Relaxed surfaces of Fe4GeP2AsTi4N12La8 (Pmm2)

Miller indices refer to the conventional cell with roughly a = 5.6 Å, b = 5.6 Å, c = 15.9 Å. A slab's termination, or an adsorbate's site, needn't be the most stable one. Unless it was free, the lattice is the bulk crystal's, which may come from another functional.

A (001) slab (1 As, 4 Fe, 1 Ge, 8 La, 12 N, 2 P and 4 Ti atoms, net moment 1.7 μB), relaxed in r2SCAN with the first 12 atoms held:
32
Lattice="5.6479 0 0 0 5.6249 0 0 0 29.7471" pbc="T T F"
N 2.849 0 13.758
N 0.026 2.812 13.757
La 0.026 0 14.031
La 2.85 2.812 14.028
Ti 0.027 2.812 15.65
Ti 2.849 0 15.651
N 1.436 1.406 16.051
N 4.262 1.406 16.051
N 1.436 4.219 16.051
N 4.262 4.219 16.051
La 0.026 0 17.506
La 2.853 2.812 17.486
La 2.851 0 7.849
La 0.027 2.812 7.849
N 1.439 1.406 9.231
N 4.263 1.406 9.229
N 1.439 4.219 9.231
N 4.263 4.219 9.229
Ti 0.027 0 9.647
Ti 2.851 2.812 9.647
La 2.852 0 11.325
La 0.026 2.812 11.324
N 0.023 0 11.547
N 2.852 2.812 11.547
P 0.026 2.812 19.234
As 2.851 0 19.269
Fe 1.436 1.518 20.539
Fe 4.268 1.518 20.539
Fe 1.436 4.106 20.539
Fe 4.268 4.107 20.539
Ge 0.027 0 21.73
P 2.851 2.812 21.695

A (001) slab (1 As, 4 Fe, 1 Ge, 8 La, 12 N, 2 P and 4 Ti atoms), relaxed in r2SCAN with the first 12 atoms held:
32
Lattice="5.6479 0 0 0 5.6249 0 0 0 29.7764" pbc="T T F"
La 2.9 0 12.27
La 0.075 2.812 12.287
N 1.492 1.408 13.736
N 4.312 1.407 13.733
N 1.492 4.217 13.736
N 4.312 4.218 13.733
Ti 0.077 0 14.121
Ti 2.9 2.812 14.129
La 2.901 0 15.737
La 0.077 2.812 15.742
N 0.076 0 16.021
N 2.902 2.812 16.027
As 2.903 0 7.998
P 0.078 2.812 8.088
Fe 1.515 1.514 9.21
Fe 4.29 1.513 9.21
Fe 1.515 4.111 9.21
Fe 4.29 4.112 9.21
Ge 0.077 0 10.484
P 2.902 2.812 10.543
N 2.9 0 18.236
N 0.076 2.812 18.236
La 0.075 0 18.441
La 2.9 2.812 18.444
Ti 2.899 0 20.13
Ti 0.076 2.812 20.13
N 1.487 1.406 20.554
N 4.311 1.406 20.555
N 1.487 4.219 20.554
N 4.311 4.218 20.555
La 0.075 0 21.926
La 2.899 2.812 21.926

A (111) slab (3 As, 12 Fe, 3 Ge, 24 La, 36 N, 6 P and 12 Ti atoms, net moment 1.9 μB), relaxed in r2SCAN with the first 40 atoms held:
96
Lattice="7.9711 0 0 -3.9655 16.4055 0 0 0 26.9414" pbc="T T F"
Ti -1.951 9.186 11.287
Ti 2.036 9.184 11.288
N 0.043 9.574 11.385
N 4.027 9.574 11.382
N 2.047 2.528 11.69
N 6.028 2.525 11.688
Ti 0.051 2.901 11.782
Ti 4.036 2.91 11.784
P 2.007 12.776 12.149
N 0.05 4.746 12.239
N 4.037 4.751 12.242
As -1.961 12.723 12.154
Fe 0.074 14 12.486
Fe 3.943 13.975 12.602
La 0.051 7.133 12.832
La 4.036 7.13 12.831
La 2.051 0.626 13.27
La 6.035 0.643 13.273
N -1.941 9.094 13.318
N 2.042 9.094 13.317
N 0.06 2.047 13.627
N 4.044 2.045 13.622
La 0.051 10.507 13.668
La 4.039 10.487 13.666
La 2.051 3.991 14.105
La 6.037 3.995 14.106
Fe 2.166 13.545 14.334
Fe -1.938 13.514 14.447
N 2.051 6.389 14.7
N 6.038 6.387 14.7
P 4.103 14.75 14.79
Ge 0.092 14.787 14.773
Ti -1.933 8.225 15.156
Ti 2.051 8.226 15.155
N 0.057 8.614 15.251
N 4.044 8.614 15.253
N 2.058 1.565 15.557
N 6.048 1.568 15.559
Ti 4.053 1.942 15.651
Ti 0.067 1.95 15.652
N 2.042 3.526 7.822
N 6.024 3.524 7.821
Ti 0.047 3.971 8.062
Ti 4.035 3.975 8.061
As 1.931 13.763 8.23
P -2.04 13.719 8.455
N 0.048 5.679 8.846
N 4.034 5.68 8.847
Fe 3.99 14.649 8.949
Fe -0.066 14.687 8.999
La 0.046 7.973 9.162
La 4.032 7.975 9.161
La 2.046 1.633 9.34
La 6.018 1.622 9.339
N -1.957 9.915 9.363
N 2.027 9.913 9.364
N 0.046 2.946 9.698
N 4.035 2.944 9.702
La 0.033 11.382 9.7
La 4.015 11.385 9.711
La 2.039 4.967 10.274
La 6.029 4.965 10.275
Fe 2.05 14.443 10.577
Fe -1.87 14.53 10.581
N 2.037 7.354 10.85
N 6.022 7.355 10.85
P 0.076 15.771 10.993
Ge 4.047 15.852 10.99
As 2.113 11.671 15.883
P -1.969 11.764 15.943
N 0.067 3.776 16.116
N 4.05 3.767 16.122
Fe 4.102 13.036 16.281
Fe -0.003 12.963 16.373
La 0.062 6.179 16.67
La 4.047 6.174 16.67
N -1.932 8.197 17.244
N 2.057 8.2 17.246
La 2.084 16.143 17.183
La -1.908 16.153 17.194
N 0.067 1.18 17.555
N 4.056 1.156 17.568
La 0.061 9.532 17.63
La 4.054 9.516 17.617
La 2.057 3.171 17.774
La 6.044 3.165 17.776
Fe -1.84 12.791 17.936
Fe 2.129 12.831 17.877
N 2.056 5.458 18.091
N 6.04 5.455 18.092
Ge 4.106 13.76 18.585
P 0.167 12.91 18.732
Ti 2.056 7.169 18.878
Ti 6.041 7.165 18.879
N 0.063 7.609 19.118
N 4.049 7.609 19.121

A (112) slab (3 As, 12 Fe, 3 Ge, 24 La, 36 N, 6 P and 12 Ti atoms, net moment 0.9 μB), relaxed in r2SCAN with the first 44 atoms held:
96
Lattice="7.9711 0 0 0.0038 17.7906 0 0 0 27.5779" pbc="T T F"
La 0.037 9.657 11.481
La 4.02 9.676 11.488
Ti 0.051 0.886 11.561
Ti 4.036 0.894 11.564
N 2.036 5.431 11.6
N 6.02 5.433 11.599
N 0.05 2.587 12.408
N 4.037 2.591 12.412
Ti 2.036 7.126 12.444
Ti 6.02 7.127 12.444
La 2.055 16.131 12.518
La 6.039 16.147 12.525
N 0.043 7.485 12.624
N 4.027 7.485 12.621
Fe 6.135 12.498 12.798
Fe 2.031 12.443 12.902
N 0.064 17.442 13.175
N 4.048 17.441 13.17
La 0.051 4.788 13.505
La 4.036 4.785 13.504
P 0.102 13.574 13.505
Ge 4.062 13.615 13.497
La 2.051 1.444 14.065
La 6.037 1.448 14.067
P 2.007 10.444 14.066
As 6.01 10.392 14.059
N 2.042 6.597 14.405
N 6.03 6.597 14.406
Fe 0.074 11.566 14.661
Fe 3.943 11.516 14.769
La 4.039 7.88 15.049
N 2.062 16.552 14.954
N 6.052 16.554 14.957
La 0.051 7.899 15.055
Ti 0.07 16.907 15.131
Ti 4.057 16.899 15.128
N 2.051 3.655 15.167
N 6.038 3.654 15.167
N 0.068 0.814 15.979
N 4.052 0.81 15.975
Ti 2.051 5.35 16.011
Ti 6.038 5.348 16.012
La 2.07 14.37 16.092
La 6.057 14.354 16.085
N 2.033 2.371 7.812
N 6.018 2.377 7.812
Ti 0.042 2.762 8.153
Ti 4.025 2.765 8.154
La 2.029 0.196 8.926
La 6.011 0.203 8.92
N 0.045 4.262 9.288
N 4.027 4.262 9.288
N 0.04 1.41 9.533
N 4.024 1.406 9.535
Fe 5.864 14.193 9.647
Fe 1.964 14.227 9.67
Ge 7.883 15.435 9.759
P 3.913 15.381 9.881
La 0.047 6.434 10.11
La 4.027 6.441 10.111
La 2.036 3.245 10.528
La 6.024 3.246 10.527
As 2.025 12.018 10.523
P 6.008 12.13 10.578
N 2.033 8.279 10.771
N 6.013 8.292 10.773
Fe 4.054 13.325 11.095
Fe 0.03 13.36 11.138
N 2.041 0.548 11.35
N 6.022 0.552 11.351
N 0.061 5.699 16.223
N 4.049 5.695 16.224
Fe 2.04 10.635 16.425
Fe 5.978 10.653 16.486
N 0.076 15.764 16.807
N 4.062 15.753 16.815
La 0.064 2.989 17.047
La 4.049 2.988 17.046
P 4.037 11.885 16.991
Ge 0.071 11.974 17.031
La 2.062 17.588 17.463
La 6.046 17.581 17.462
P 6.152 8.613 17.712
As 2.155 8.545 17.835
Fe 4.184 9.786 17.831
Fe 0.117 9.765 17.907
N 2.06 4.833 18.04
N 6.046 4.835 18.039
N 2.058 1.982 18.289
N 6.043 1.981 18.288
La 0.07 6.037 18.651
La 4.059 6.029 18.657
Ti 2.058 3.476 19.421
Ti 6.046 3.473 19.42
N 0.068 3.869 19.762
N 4.054 3.869 19.763

A (110) slab (3 As, 12 Fe, 3 Ge, 24 La, 36 N, 6 P and 12 Ti atoms, net moment 1.5 μB), relaxed in r2SCAN with the first 32 atoms held:
96
Lattice="7.9711 0 0 0.0363 15.9231 0 0 0 25.6927" pbc="T T F"
Fe 0.038 0.003 11.834
N 2.036 9.07 11.846
N 6.02 9.072 11.845
Ti 2.036 10.964 11.842
Ti 6.02 10.965 11.841
N 0.043 11.365 11.842
N 4.027 11.364 11.839
As 6.01 14.607 11.823
P 2.007 14.656 11.805
La 6.02 3.134 11.859
La 2.034 3.151 11.858
N 0.042 4.596 11.855
N 4.029 4.6 11.859
La 2.035 6.605 11.852
La 6.021 6.601 11.851
Fe 3.907 0.007 11.953
Fe 2.13 0.011 13.737
N 2.047 4.604 13.85
N 6.028 4.601 13.849
Ti 0.051 4.989 13.848
Ti 4.036 4.998 13.848
N 0.05 6.89 13.843
N 4.037 6.895 13.845
La 0.051 9.349 13.838
La 4.036 9.346 13.838
N 2.042 11.369 13.832
N 6.03 11.37 13.833
La 0.051 12.825 13.83
La 4.039 12.805 13.833
Fe 5.997 0.008 13.855
Ge 0.056 1.322 13.862
P 4.067 1.29 13.887
N 0.035 4.505 7.788
N 4.013 4.496 7.782
N 0.039 11.171 7.823
N 4.024 11.173 7.824
As 1.982 14.906 7.761
La 2.021 3.119 7.904
La 6.017 3.143 7.89
P 6.024 14.873 7.858
Ti 2.032 10.747 7.952
Ti 6.017 10.751 7.952
La 2.034 6.64 8.088
La 6.014 6.649 8.091
Fe 4.09 15.848 8.104
N 2.032 8.896 8.329
N 6.017 8.898 8.33
Fe 7.947 15.908 8.274
La 0.04 12.777 9.647
La 4.021 12.786 9.642
N 2.027 4.532 9.805
N 6.016 4.533 9.802
Ti 0.037 4.894 9.822
Ti 4.023 4.882 9.82
N 0.037 6.786 9.767
N 4.023 6.78 9.76
N 2.034 11.349 9.787
N 6.017 11.35 9.787
Fe 6.073 0.082 9.854
Ge 4.008 1.433 9.942
La 0.04 9.311 9.87
La 4.025 9.312 9.87
Fe 1.952 0.089 9.956
P 0.013 1.438 9.992
As 2.11 14.445 15.673
P 6.008 14.544 15.7
La 2.045 6.652 15.821
La 6.033 6.652 15.82
Fe 7.979 15.831 15.848
Fe 4.101 15.874 15.753
N 0.052 4.6 15.904
N 4.039 4.595 15.898
N 2.045 9.179 15.93
N 6.038 9.176 15.928
Ti 2.047 11.075 15.871
Ti 6.037 11.07 15.869
N 0.056 11.438 15.883
N 4.045 11.425 15.886
La 2.054 3.176 16.009
La 6.027 3.182 16.015
Fe 6.104 0.023 17.431
Fe 2.086 0.071 17.367
N 0.055 7.063 17.358
N 4.038 7.055 17.357
La 0.055 9.327 17.602
La 4.039 9.321 17.599
Ti 0.055 5.212 17.734
Ti 4.039 5.203 17.735
La 4.052 12.841 17.796
La 0.055 12.856 17.8
Ge 4.072 1.027 17.935
N 2.044 4.769 17.863
N 6.034 4.774 17.864
N 2.06 11.467 17.902
N 6.037 11.462 17.902
P 0.126 0.302 18.193
